Relaxed structures from a DFT study of these cases:
- MoCl5 adsorbed on a full inhibitor layer of butylphosphonic acid (bound by BuPO3H2 + H* → PC4H10O3* + H2; 5.1 per nm²) on Si(100)-(2×1), with one H on each dimer atom
- the reaction [C4H9O3P]H* + MoCl5 → [C4H9O3P]MoCl4* + HCl at a full inhibitor layer of butylphosphonic acid (bound by BuPO3H2 + H* → PC4H10O3* + H2; 5.1 per nm²) on Si(100)-(2×1), with one H on each dimer atom
- the reaction Si-H* + MoCl5 → Si-Cl* + MoHCl4 at a full inhibitor layer of butylphosphonic acid (bound by BuPO3H2 + H* → PC4H10O3* + H2; 5.1 per nm²) on Si(100)-(2×1), with one H on each dimer atom
- the reaction Si-H* + MoCl5 → Si-MoCl4* + HCl at a full inhibitor layer of butylphosphonic acid (bound by BuPO3H2 + H* → PC4H10O3* + H2; 5.1 per nm²) on Si(100)-(2×1), with one H on each dimer atom
- MoCl5 adsorbed on a full inhibitor layer of butylphosphonic acid (bound by BuPO3H2 + H* → PC4H10O3* + H2; 5.1 per nm²), less one molecule per cell, on Si(100)-(2×1), with one H on each dimer atom
- the reaction [C4H9O3P]H* + MoCl5 → [C4H9O3P]MoCl4* + HCl at a full inhibitor layer of butylphosphonic acid (bound by BuPO3H2 + H* → PC4H10O3* + H2; 5.1 per nm²), less one molecule per cell, on Si(100)-(2×1), with one H on each dimer atom
- the reaction Si-H* + MoCl5 → Si-Cl* + MoHCl4 at a full inhibitor layer of butylphosphonic acid (bound by BuPO3H2 + H* → PC4H10O3* + H2; 5.1 per nm²), less one molecule per cell, on Si(100)-(2×1), with one H on each dimer atom
- the reaction Si-H* + MoCl5 → Si-MoCl4* + HCl at a full inhibitor layer of butylphosphonic acid (bound by BuPO3H2 + H* → PC4H10O3* + H2; 5.1 per nm²), less one molecule per cell, on Si(100)-(2×1), with one H on each dimer atom

They can include metastable forms and reference structures, such as a clean host or a free molecule. Learned potentials proposed many of the starting structures, and made any amorphous part.

A slab (C20Cl5H69MoO15P5Si56, net moment 1 μB), relaxed in r2SCAN+rVV10 with the first 32 atoms held:
171
Lattice="10.8715 0 0 0 10.8715 0 0 0 32.5" pbc="T T F"
H 0.806 0.806 6.005
H 6.239 0.804 6
H 1.912 1.912 6.005
H 7.35 1.914 6
H 3.524 3.524 6.005
H 8.957 3.522 6
H 4.63 4.63 6.005
H 10.068 4.632 6
H 0.804 6.239 6
H 6.242 6.242 6.005
H 7.348 7.348 6.005
H 1.914 7.35 6
H 3.522 8.957 6
H 8.959 8.959 6.005
H 4.632 10.068 6
H 10.066 10.066 6.005
Si 0 0 6.928
Si 5.436 0 6.928
Si 2.718 2.718 6.928
Si 8.154 2.718 6.928
Si 0 5.436 6.928
Si 5.436 5.436 6.928
Si 2.718 8.154 6.928
Si 8.154 8.154 6.928
Si 4.077 1.359 8.287
Si 9.513 1.359 8.287
Si 1.359 4.077 8.287
Si 6.795 4.077 8.287
Si 4.077 6.795 8.287
Si 9.513 6.795 8.287
Si 1.359 9.513 8.287
Si 6.795 9.513 8.287
Si 5.453 2.703 9.647
Si 10.847 2.74 9.648
Si 8.168 5.417 9.644
Si 0.025 8.125 9.638
Si 2.745 10.848 9.639
Si 8.133 0.018 9.653
Si 2.7 5.456 9.652
Si 5.414 8.179 9.653
Si 1.367 1.354 10.91
Si 4.081 4.083 10.941
Si 6.793 6.796 10.933
Si 9.518 9.493 10.918
Si 6.785 1.363 11.076
Si 9.493 4.074 11.074
Si 1.36 6.798 11.078
Si 4.086 9.532 11.085
Si 2.724 2.699 12.244
Si 0.019 10.85 12.22
Si 5.444 5.444 12.275
Si 8.157 8.147 12.259
Si 5.434 0.028 12.509
Si 8.134 2.714 12.488
Si 10.859 5.431 12.464
Si 2.72 8.174 12.475
Si 9.586 1.265 13.666
Si 1.398 3.989 13.682
Si 4.138 6.768 13.735
Si 9.456 6.847 13.742
Si 6.887 9.482 13.73
Si 1.31 9.593 13.74
Si 4.017 1.458 13.777
Si 6.705 4.125 13.772
Si 0.453 2.211 14.915
Si 3.186 4.947 14.874
Si 7.626 5.948 14.938
Si 5.965 7.695 14.924
Si 8.74 10.328 14.927
Si 2.205 0.543 14.969
Si 4.886 3.268 15.012
Si 10.418 8.622 14.956
H 10.752 2.56 16.231
O 6.035 0.634 16.328
O 2.657 5.425 16.38
H 10.784 8.284 16.362
O 2.721 0.141 16.503
O 7.897 2.332 16.538
H 5.149 3.059 16.454
O 7.959 5.627 16.528
O 5.706 8.201 16.503
O 8.444 10.74 16.523
P 7.331 0.921 16.977
O 0.341 5.103 17.03
H 8.456 2.841 17.184
O 3.347 7.935 17.315
O 2.025 3.21 17.434
P 1.79 4.686 17.446
H 10.455 4.591 17.478
P 4.802 7.572 17.642
O 5.01 6.088 17.688
H 2.787 8.668 17.846
H 1.224 1.962 17.915
P 2.269 0.132 18.012
P 8.225 5.267 18.029
O 0.982 1.004 18.143
O 9.17 4.095 18.116
H 9.921 6.866 18.223
H 6.049 5.435 18.292
H 8.338 7.605 18.283
O 2.004 9.605 18.474
H 3.63 1.966 18.571
H 4.517 0.458 18.695
O 6.885 4.924 18.702
C 8.932 6.775 18.686
C 7.389 0.855 18.763
C 3.565 0.937 18.936
H 9.421 0.149 18.973
H 9.266 1.889 19.041
C 2.167 5.402 19.032
H 1.929 6.47 18.988
H 5.209 9.466 18.986
H 6.753 1.673 19.124
C 5.344 8.392 19.137
H 6.912 10.789 19.066
H 3.248 5.317 19.168
H 6.421 8.215 19.232
C 8.794 0.956 19.36
H 0.333 4.738 19.978
H 1.688 3.651 20.201
C 1.413 4.711 20.169
C 9.039 6.879 20.207
H 10.835 8.062 20.162
H 9.365 9.001 20.156
H 3.543 8.145 20.299
C 3.231 0.891 20.429
C 4.613 7.93 20.398
H 4.711 6.844 20.505
H 2.205 1.248 20.577
H 9.521 5.984 20.615
C 9.834 8.118 20.607
H 8.04 6.905 20.656
H 3.235 10.723 20.775
C 8.765 0.92 20.883
H 4.149 2.766 20.941
H 10.851 0.379 21.128
H 5.196 1.384 21.194
H 10.542 2.115 21.169
H 8.356 10.833 21.227
C 4.16 1.728 21.297
H 8.079 1.689 21.25
H 1.519 6.436 21.448
C 10.148 1.142 21.477
C 1.711 5.359 21.517
H 5.161 9.695 21.506
H 2.781 5.254 21.734
C 5.159 8.608 21.651
Cl 6.965 4.221 21.84
H 6.206 8.315 21.792
C 9.934 8.301 22.114
H 10.556 9.16 22.368
H 10.688 4.89 22.458
H 10.124 1.116 22.568
C 0.886 4.759 22.644
H 10.367 7.418 22.591
H 8.95 8.455 22.56
H 1.069 3.687 22.745
C 3.735 1.668 22.757
H 3.314 8.572 22.788
H 2.692 1.976 22.87
C 4.355 8.251 22.892
H 3.822 0.65 23.146
H 4.359 7.172 23.061
H 4.348 2.31 23.387
H 1.113 5.229 23.602
H 4.768 8.724 23.783
Cl 7.13 1.848 24.024
Mo 7.195 4.177 24.084
Cl 7.334 6.504 24.058
Cl 9.233 4.074 25.002
Cl 5.333 4.261 25.313

A slab (C20Cl5H69MoO15P5Si56, net moment 1 μB), relaxed in r2SCAN+rVV10 with the first 32 atoms held:
171
Lattice="10.8715 0 0 0 10.8715 0 0 0 32.5" pbc="T T F"
H 0.806 0.806 6.005
H 6.239 0.804 6
H 1.912 1.912 6.005
H 7.35 1.914 6
H 3.524 3.524 6.005
H 8.957 3.522 6
H 4.63 4.63 6.005
H 10.068 4.632 6
H 0.804 6.239 6
H 6.242 6.242 6.005
H 7.348 7.348 6.005
H 1.914 7.35 6
H 3.522 8.957 6
H 8.959 8.959 6.005
H 4.632 10.068 6
H 10.066 10.066 6.005
Si 0 0 6.928
Si 5.436 0 6.928
Si 2.718 2.718 6.928
Si 8.154 2.718 6.928
Si 0 5.436 6.928
Si 5.436 5.436 6.928
Si 2.718 8.154 6.928
Si 8.154 8.154 6.928
Si 4.077 1.359 8.287
Si 9.513 1.359 8.287
Si 1.359 4.077 8.287
Si 6.795 4.077 8.287
Si 4.077 6.795 8.287
Si 9.513 6.795 8.287
Si 1.359 9.513 8.287
Si 6.795 9.513 8.287
Si 5.455 2.701 9.645
Si 10.847 2.74 9.649
Si 8.17 5.417 9.644
Si 2.699 5.457 9.649
Si 0.023 8.125 9.638
Si 2.744 10.851 9.64
Si 8.134 0.017 9.652
Si 5.414 8.181 9.652
Si 1.367 1.357 10.916
Si 4.079 4.08 10.933
Si 6.795 6.798 10.93
Si 9.519 9.495 10.921
Si 6.787 1.361 11.074
Si 9.494 4.073 11.077
Si 1.357 6.796 11.075
Si 4.085 9.534 11.085
Si 2.725 2.706 12.248
Si 0.018 10.852 12.227
Si 5.444 5.439 12.26
Si 8.157 8.148 12.261
Si 5.435 0.029 12.507
Si 8.137 2.707 12.487
Si 10.861 5.428 12.466
Si 2.713 8.175 12.467
Si 9.585 1.262 13.68
Si 1.399 3.99 13.695
Si 4.13 6.759 13.71
Si 9.458 6.846 13.742
Si 6.88 9.477 13.734
Si 1.31 9.592 13.743
Si 4.019 1.462 13.775
Si 6.701 4.118 13.756
Si 0.461 2.205 14.921
Si 3.182 4.963 14.881
Si 7.617 5.945 14.912
Si 5.949 7.676 14.901
Si 8.733 10.323 14.935
Si 2.216 0.536 14.972
Si 4.885 3.278 15.01
Si 10.415 8.621 14.959
H 10.79 2.559 16.249
H 5.177 3.056 16.444
O 2.673 5.509 16.377
H 10.78 8.279 16.364
O 2.742 0.128 16.499
O 6.029 0.626 16.477
O 7.92 2.318 16.485
O 7.89 5.645 16.517
O 5.703 8.129 16.489
O 8.443 10.726 16.533
O 0.312 5.17 16.884
P 7.368 0.934 17.02
H 8.474 2.863 17.108
H 10.435 4.65 17.332
P 1.742 4.822 17.428
O 3.365 8.007 17.391
O 2.007 3.356 17.518
P 4.822 7.635 17.707
H 1.29 2.065 17.936
O 4.985 6.162 17.919
H 2.856 8.762 17.935
P 2.367 0.238 18.028
O 9.177 4.103 18.032
P 8.201 5.252 18
O 1.072 1.096 18.144
H 8.319 7.592 18.214
H 3.785 2.092 18.281
H 9.898 6.853 18.334
H 6.048 5.431 18.392
O 2.147 9.744 18.6
H 4.622 0.607 18.679
O 6.887 4.855 18.694
C 8.866 6.769 18.692
C 7.552 0.955 18.799
C 3.684 1.146 18.819
H 5.328 9.661 18.76
H 9.516 0.063 18.919
H 9.539 1.808 18.863
H 1.651 6.681 18.894
C 1.966 5.638 18.998
H 7.02 1.849 19.15
H 6.525 8.431 19.116
C 5.447 8.617 19.061
H 7.016 0.089 19.201
H 3.039 5.643 19.208
C 9.002 0.956 19.286
H 0.133 4.827 19.836
C 1.191 4.921 20.107
H 1.567 3.897 20.201
C 8.8 6.895 20.212
H 8.785 9.04 20.241
C 3.35 1.396 20.291
H 4.326 3.308 20.349
H 10.389 8.349 20.3
H 2.327 1.778 20.364
C 4.794 8.352 20.415
H 3.72 8.556 20.355
H 7.762 6.796 20.549
H 9.343 6.07 20.682
H 4.905 7.293 20.677
C 9.37 8.227 20.689
H 3.352 0.45 20.844
C 9.079 1.022 20.804
H 0.201 0.169 20.947
H 0.159 1.93 20.948
H 5.309 2 20.982
C 4.287 2.395 20.958
H 8.556 1.917 21.149
H 8.535 0.176 21.238
H 5.337 10.273 21.224
C 10.514 1.037 21.308
H 0.996 6.674 21.339
C 1.315 5.632 21.45
C 5.422 9.216 21.506
H 6.497 9.005 21.554
H 2.373 5.668 21.737
Cl 7.228 4.165 22.015
C 9.367 8.356 22.205
H 10.307 4.945 22.295
H 10.553 1.043 22.4
C 3.825 2.725 22.368
H 2.794 3.088 22.36
C 0.501 4.951 22.541
H 9.752 9.326 22.524
H 8.359 8.246 22.612
H 0.804 3.909 22.67
H 9.981 7.579 22.667
H 4.444 3.498 22.825
C 4.789 8.992 22.87
H 3.723 9.233 22.851
H 3.864 1.844 23.013
H 4.889 7.949 23.179
H 0.609 5.451 23.504
Cl 6.949 1.358 23.597
H 5.26 9.617 23.63
Mo 7.514 3.554 24.167
Cl 8.173 5.73 24.652
Cl 9.539 2.823 24.794
Cl 5.839 3.663 25.631

A slab (C20H69O15P5Si56), relaxed in r2SCAN+rVV10 with the first 32 atoms held:
165
Lattice="10.8715 0 0 0 10.8715 0 0 0 32.5" pbc="T T F"
H 0.806 0.806 6.005
H 6.239 0.804 6
H 1.912 1.912 6.005
H 7.35 1.914 6
H 3.524 3.524 6.005
H 8.957 3.522 6
H 4.63 4.63 6.005
H 10.068 4.632 6
H 0.804 6.239 6
H 6.242 6.242 6.005
H 7.348 7.348 6.005
H 1.914 7.35 6
H 3.522 8.957 6
H 8.959 8.959 6.005
H 4.632 10.068 6
H 10.066 10.066 6.005
Si 0 0 6.928
Si 5.436 0 6.928
Si 2.718 2.718 6.928
Si 8.154 2.718 6.928
Si 0 5.436 6.928
Si 5.436 5.436 6.928
Si 2.718 8.154 6.928
Si 8.154 8.154 6.928
Si 4.077 1.359 8.287
Si 9.513 1.359 8.287
Si 1.359 4.077 8.287
Si 6.795 4.077 8.287
Si 4.077 6.795 8.287
Si 9.513 6.795 8.287
Si 1.359 9.513 8.287
Si 6.795 9.513 8.287
Si 8.127 0.032 9.641
Si 5.455 2.704 9.646
Si 10.846 2.74 9.643
Si 2.709 5.45 9.648
Si 8.166 5.416 9.649
Si 0.023 8.123 9.634
Si 5.412 8.176 9.644
Si 2.746 10.847 9.64
Si 1.371 1.364 10.91
Si 6.776 6.79 10.936
Si 9.508 9.507 10.894
Si 4.095 4.085 10.952
Si 6.796 1.379 11.081
Si 9.495 4.066 11.079
Si 1.357 6.781 11.067
Si 4.088 9.52 11.082
Si 2.727 2.713 12.248
Si 8.136 8.172 12.222
Si 0.006 10.858 12.195
Si 5.453 5.434 12.312
Si 5.444 0.027 12.478
Si 8.141 2.728 12.511
Si 10.864 5.415 12.458
Si 2.721 8.139 12.451
Si 9.589 1.254 13.676
Si 4.041 1.456 13.745
Si 1.405 3.985 13.721
Si 9.439 6.866 13.669
Si 6.867 9.479 13.725
Si 1.299 9.566 13.673
Si 6.74 4.151 13.841
Si 4.101 6.729 13.761
Si 2.236 0.485 14.869
Si 0.492 2.157 14.906
Si 7.64 6.052 14.95
Si 5.884 7.726 14.918
Si 10.417 8.604 14.905
Si 8.74 10.302 14.9
Si 4.911 3.243 15.01
Si 3.19 4.898 14.955
O 7.886 2.271 16.279
H 0.021 2.462 16.275
H 10.777 8.23 16.304
O 6.02 0.575 16.449
H 5.173 2.996 16.446
O 5.426 8.276 16.439
O 2.778 10.821 16.374
O 2.696 5.226 16.542
O 8.207 6.025 16.539
O 8.449 10.7 16.514
H 8.563 2.819 16.772
P 7.37 0.926 16.925
O 2.389 2.826 17.292
O 9.429 3.997 17.48
O 5.405 5.989 17.458
P 2.313 4.261 17.721
P 5.078 7.44 17.741
H 0.059 4.313 17.799
P 8.543 5.173 17.808
H 1.551 1.732 17.877
P 2.368 10.683 17.86
H 6.365 5.292 18.036
H 2.67 8.534 18.14
O 1.223 0.804 18.187
O 0.9 4.688 18.216
O 3.659 7.676 18.176
O 1.862 9.28 18.172
H 4.673 10.63 18.326
O 7.21 4.724 18.442
H 10.344 6.571 18.394
H 9.567 1.882 18.633
H 7.195 8.115 18.585
C 7.558 1.08 18.7
H 3.954 1.298 18.712
C 3.813 0.217 18.821
H 4.358 4.297 18.868
C 9.41 6.299 18.893
H 9.492 0.187 19.04
H 7 1.983 18.976
H 8.827 7.216 18.99
C 6.179 8.125 18.989
H 7.035 0.229 19.146
C 3.344 4.603 19.133
H 5.908 9.178 19.104
C 8.997 1.148 19.208
H 3.364 5.685 19.276
H 2.799 2.807 20.225
H 10.076 4.669 20.152
H 6.316 6.342 20.201
C 9.691 5.688 20.267
C 6.086 7.405 20.333
H 3.605 9.573 20.335
C 3.647 10.666 20.282
C 2.866 3.888 20.397
H 0.78 6.513 20.511
H 0.207 2.314 20.616
H 1.853 4.221 20.647
H 2.684 0.155 20.665
C 9.064 1.525 20.683
H 5.05 7.453 20.692
H 5.729 0 20.783
H 8.572 2.495 20.825
H 8.753 5.604 20.827
H 8.048 7.951 21.031
H 0.12 0.622 21.087
C 10.703 6.506 21.059
H 10.375 7.551 21.11
C 4.76 0.308 21.186
H 4.767 1.403 21.17
C 10.497 1.591 21.194
H 8.489 0.8 21.273
H 4.807 3.823 21.32
C 7.015 7.991 21.391
H 6.785 9.052 21.532
C 3.795 4.158 21.576
H 3.868 5.24 21.732
H 10.54 1.883 22.245
H 0.324 4.902 22.427
C 0.033 5.954 22.463
H 7.155 6.201 22.609
H 4.663 9.58 22.642
C 4.618 10.671 22.614
H 3.213 2.403 22.708
C 6.905 7.259 22.722
C 3.323 3.48 22.854
H 3.66 0.098 23.046
H 9.982 6.017 23.045
H 0.809 6.498 23.005
H 5.886 7.314 23.114
H 2.351 3.869 23.166
H 5.41 0.184 23.259
H 7.574 7.683 23.472
H 4.025 3.636 23.676

A slab (C20Cl5H69MoO15P5Si56, net moment 2 μB), relaxed in r2SCAN+rVV10 with the first 32 atoms held:
171
Lattice="10.8715 0 0 0 10.8715 0 0 0 32.5" pbc="T T F"
H 0.806 0.806 6.005
H 6.239 0.804 6
H 1.912 1.912 6.005
H 7.35 1.914 6
H 3.524 3.524 6.005
H 8.957 3.522 6
H 4.63 4.63 6.005
H 10.068 4.632 6
H 0.804 6.239 6
H 6.242 6.242 6.005
H 7.348 7.348 6.005
H 1.914 7.35 6
H 3.522 8.957 6
H 8.959 8.959 6.005
H 4.632 10.068 6
H 10.066 10.066 6.005
Si 0 0 6.928
Si 5.436 0 6.928
Si 2.718 2.718 6.928
Si 8.154 2.718 6.928
Si 0 5.436 6.928
Si 5.436 5.436 6.928
Si 2.718 8.154 6.928
Si 8.154 8.154 6.928
Si 4.077 1.359 8.287
Si 9.513 1.359 8.287
Si 1.359 4.077 8.287
Si 6.795 4.077 8.287
Si 4.077 6.795 8.287
Si 9.513 6.795 8.287
Si 1.359 9.513 8.287
Si 6.795 9.513 8.287
Si 10.853 2.746 9.647
Si 8.167 5.413 9.647
Si 0.029 8.125 9.648
Si 5.42 8.177 9.646
Si 2.741 10.849 9.644
Si 8.131 0.012 9.654
Si 5.447 2.714 9.656
Si 2.699 5.452 9.668
Si 1.375 1.374 10.911
Si 6.786 6.788 10.925
Si 9.505 9.481 10.921
Si 4.08 4.086 10.972
Si 6.773 1.355 11.064
Si 9.514 4.09 11.074
Si 1.364 6.801 11.097
Si 4.075 9.505 11.07
Si 0.008 10.864 12.188
Si 2.741 2.688 12.286
Si 5.419 5.492 12.304
Si 8.17 8.094 12.262
Si 8.136 2.723 12.462
Si 10.862 5.452 12.521
Si 2.735 8.164 12.528
Si 5.417 10.868 12.496
Si 9.574 1.275 13.633
Si 1.43 4.018 13.711
Si 6.715 4.143 13.707
Si 6.868 9.429 13.672
Si 1.29 9.613 13.7
Si 4.03 1.398 13.817
Si 9.47 6.868 13.826
Si 4.116 6.744 13.873
Si 8.75 10.283 14.829
Si 0.439 2.239 14.878
Si 4.926 3.252 14.945
Si 2.142 0.557 14.995
Si 3.206 4.859 15.042
Si 7.613 5.893 15.024
Si 5.995 7.694 15.023
Si 10.504 8.65 15.068
O 5.707 0.204 15.66
O 7.411 2.056 15.82
Cl 2.161 7.791 16.006
H 10.787 2.683 16.182
H 8.318 8.157 16.25
P 6.862 0.729 16.433
H 5.29 3.09 16.358
O 8.147 10.666 16.35
H 8.062 2.567 16.487
Cl 10.694 5.67 16.522
O 2.345 0.019 16.561
O 5.926 8.254 16.625
O 2.858 4.932 16.698
O 7.771 5.516 16.653
O 3.028 2.444 17.126
O 8.731 3.269 17.441
Cl 8.734 8.19 17.496
Mo 0.274 7.834 17.556
P 2.695 3.754 17.732
H 0.594 4.392 17.669
P 7.962 4.488 17.834
P 1.627 0.072 17.942
O 5.111 6.22 17.879
O 0.516 1.161 18.029
H 0.761 2.118 18.034
P 5.308 7.691 17.962
H 5.896 4.968 18.14
O 4.009 8.532 18.138
C 6.532 0.881 18.185
O 1.163 3.748 18.179
O 0.88 9.662 18.153
H 6.094 1.872 18.333
O 6.495 4.15 18.26
H 5.732 0.16 18.382
H 3.228 7.969 18.415
H 8.535 1.342 18.864
H 9.78 5.456 18.946
Cl 1.908 6.791 19.043
H 3.66 10.478 18.971
H 8.129 10.523 18.972
C 7.722 0.656 19.118
C 2.831 0.263 19.239
H 3.207 1.284 19.216
H 4.457 3.398 19.237
C 8.752 5.246 19.231
C 3.577 4.046 19.273
H 3.934 5.074 19.277
H 8.295 6.211 19.435
H 7.253 7.798 19.421
C 6.24 8.189 19.413
H 6.322 9.279 19.414
Cl 10.113 8.064 19.842
H 8.822 3.321 20.257
H 2.341 2.763 20.535
C 2.76 3.776 20.539
C 8.723 4.383 20.505
C 7.324 0.833 20.577
H 1.907 4.458 20.569
H 5.448 6.609 20.646
H 1.888 9.719 20.569
C 2.266 10.746 20.606
H 7.002 1.869 20.74
C 5.502 7.702 20.667
H 4.466 8.059 20.669
H 6.442 0.217 20.791
H 6.592 4.295 20.831
H 1.403 0.505 20.855
H 9.613 4.645 21.085
H 8.78 10.304 21.348
H 9.326 1.105 21.364
C 7.488 4.623 21.367
H 4.186 10.249 21.418
C 8.456 0.461 21.524
H 7.383 5.702 21.513
H 3.698 1.028 21.731
H 4.48 3.296 21.748
C 3.325 10.869 21.694
C 3.612 3.966 21.788
H 4.015 4.985 21.789
H 7.26 7.869 21.901
C 6.201 8.149 21.946
H 6.187 9.242 22.006
H 8.16 0.551 22.571
H 7.704 2.867 22.63
C 7.57 3.945 22.727
H 2.456 9.415 23.043
H 2.432 2.702 23.096
C 2.823 3.722 23.067
H 1.973 4.405 23.135
C 2.806 10.45 23.061
H 5.612 6.462 23.172
C 5.55 7.553 23.186
H 4.492 7.823 23.239
H 6.662 4.115 23.31
H 8.414 4.331 23.304
H 1.962 0.202 23.367
H 3.579 10.533 23.828
H 3.441 3.866 23.955
H 6.031 7.903 24.1

A slab (C20Cl4H68MoO15P5Si56, net moment 2 μB), relaxed in r2SCAN+rVV10 with the first 32 atoms held:
169
Lattice="10.8715 0 0 0 10.8715 0 0 0 32.5" pbc="T T F"
H 0.806 0.806 6.005
H 6.239 0.804 6
H 1.912 1.912 6.005
H 7.35 1.914 6
H 3.524 3.524 6.005
H 8.957 3.522 6
H 4.63 4.63 6.005
H 10.068 4.632 6
H 0.804 6.239 6
H 6.242 6.242 6.005
H 7.348 7.348 6.005
H 1.914 7.35 6
H 3.522 8.957 6
H 8.959 8.959 6.005
H 4.632 10.068 6
H 10.066 10.066 6.005
Si 0 0 6.928
Si 5.436 0 6.928
Si 2.718 2.718 6.928
Si 8.154 2.718 6.928
Si 0 5.436 6.928
Si 5.436 5.436 6.928
Si 2.718 8.154 6.928
Si 8.154 8.154 6.928
Si 4.077 1.359 8.287
Si 9.513 1.359 8.287
Si 1.359 4.077 8.287
Si 6.795 4.077 8.287
Si 4.077 6.795 8.287
Si 9.513 6.795 8.287
Si 1.359 9.513 8.287
Si 6.795 9.513 8.287
Si 10.85 2.75 9.644
Si 0.024 8.126 9.65
Si 5.415 8.176 9.645
Si 2.74 10.849 9.647
Si 8.127 0.021 9.653
Si 5.453 2.707 9.658
Si 2.709 5.447 9.666
Si 8.168 5.412 9.651
Si 1.373 1.381 10.905
Si 6.775 6.783 10.922
Si 9.494 9.488 10.917
Si 4.101 4.089 10.973
Si 6.786 1.367 11.082
Si 9.513 4.084 11.08
Si 1.365 6.791 11.082
Si 4.077 9.506 11.073
Si 10.866 0.008 12.178
Si 8.136 8.11 12.249
Si 2.747 2.698 12.271
Si 5.451 5.468 12.329
Si 8.144 2.735 12.505
Si 10.862 5.449 12.514
Si 2.738 8.14 12.509
Si 5.426 10.87 12.502
Si 1.274 9.596 13.643
Si 9.562 1.258 13.666
Si 1.433 4.008 13.714
Si 6.844 9.422 13.701
Si 4.047 1.421 13.791
Si 6.762 4.173 13.794
Si 9.454 6.892 13.772
Si 4.128 6.729 13.858
Si 2.166 0.53 14.909
Si 0.466 2.202 14.876
Si 8.72 10.257 14.86
Si 4.963 3.227 14.996
Si 3.231 4.837 15.033
Si 10.453 8.67 15.004
Si 7.663 5.983 15.096
Si 5.964 7.696 15.063
O 7.546 2.044 16.022
Cl 2.537 7.932 16.002
O 5.717 0.313 16.058
H 0.03 2.562 16.238
Cl 0.017 5.789 16.336
H 5.337 3.061 16.406
O 8.18 10.568 16.405
O 2.457 0.021 16.465
H 8.233 2.595 16.576
O 5.702 8.222 16.649
P 6.997 0.73 16.671
O 2.811 4.959 16.674
O 7.97 5.742 16.74
O 3.043 2.481 17.14
Mo 0.529 7.9 17.239
O 9.022 3.48 17.347
O 5.161 5.974 17.636
P 2.68 3.793 17.722
H 0.547 4.324 17.67
P 8.216 4.633 17.847
P 5.281 7.429 17.943
P 1.939 10.858 17.919
H 6.078 4.922 18.047
H 0.959 1.973 18.094
O 0.796 1.009 18.205
O 1.149 3.735 18.178
Cl 9.419 8.451 18.25
O 1.284 9.518 18.173
O 6.782 4.208 18.294
H 9.063 0.218 18.518
C 6.996 0.84 18.464
O 3.993 8.104 18.51
H 4.12 10.439 18.534
H 3.166 7.567 18.641
H 6.407 1.72 18.742
H 6.418 10.838 18.784
H 9.994 5.766 18.902
C 3.335 0.163 19.005
H 3.661 1.202 18.963
H 7.415 7.497 18.963
C 8.386 0.83 19.113
H 8.807 1.837 19.095
H 4.56 3.726 19.121
C 3.561 4.154 19.241
H 3.673 5.231 19.336
C 9.055 5.345 19.255
Cl 1.466 6.75 19.298
C 6.419 7.809 19.256
H 6.459 8.897 19.354
H 8.473 6.176 19.648
H 9.901 3.495 20.014
H 2.698 2.525 20.407
C 9.347 4.359 20.394
H 2.721 9.513 20.402
C 3.059 10.553 20.428
C 8.39 0.284 20.535
C 2.881 3.602 20.495
H 5.956 6.072 20.452
H 7.921 10.165 20.536
H 10.378 10.31 20.482
H 7.541 3.188 20.606
H 1.903 4.075 20.608
C 5.966 7.162 20.568
H 4.932 7.456 20.782
H 5.123 10.119 20.815
H 2.242 0.261 20.874
H 10.338 1.113 21.025
C 9.809 0.157 21.077
H 10.033 4.882 21.07
H 7.778 0.915 21.191
C 8.121 3.912 21.185
H 4.629 0.844 21.34
H 7.462 4.774 21.326
C 4.305 10.668 21.297
H 4.729 3.445 21.596
H 7.887 7.268 21.553
C 3.727 3.872 21.734
H 3.868 4.954 21.833
C 6.845 7.543 21.755
H 6.839 8.632 21.869
H 9.817 10.693 22.117
H 9.166 2.487 22.449
C 8.486 3.335 22.545
H 3.79 9.075 22.668
C 4.086 10.126 22.702
H 2.979 2.228 22.931
C 3.091 3.313 22.998
H 6.388 5.801 22.973
C 6.372 6.892 23.048
H 7.6 2.991 23.085
H 2.096 3.738 23.153
H 8.982 4.088 23.163
H 3.291 10.672 23.215
H 5.347 7.19 23.281
H 4.99 10.202 23.309
H 3.691 3.533 23.883
H 7.002 7.176 23.893
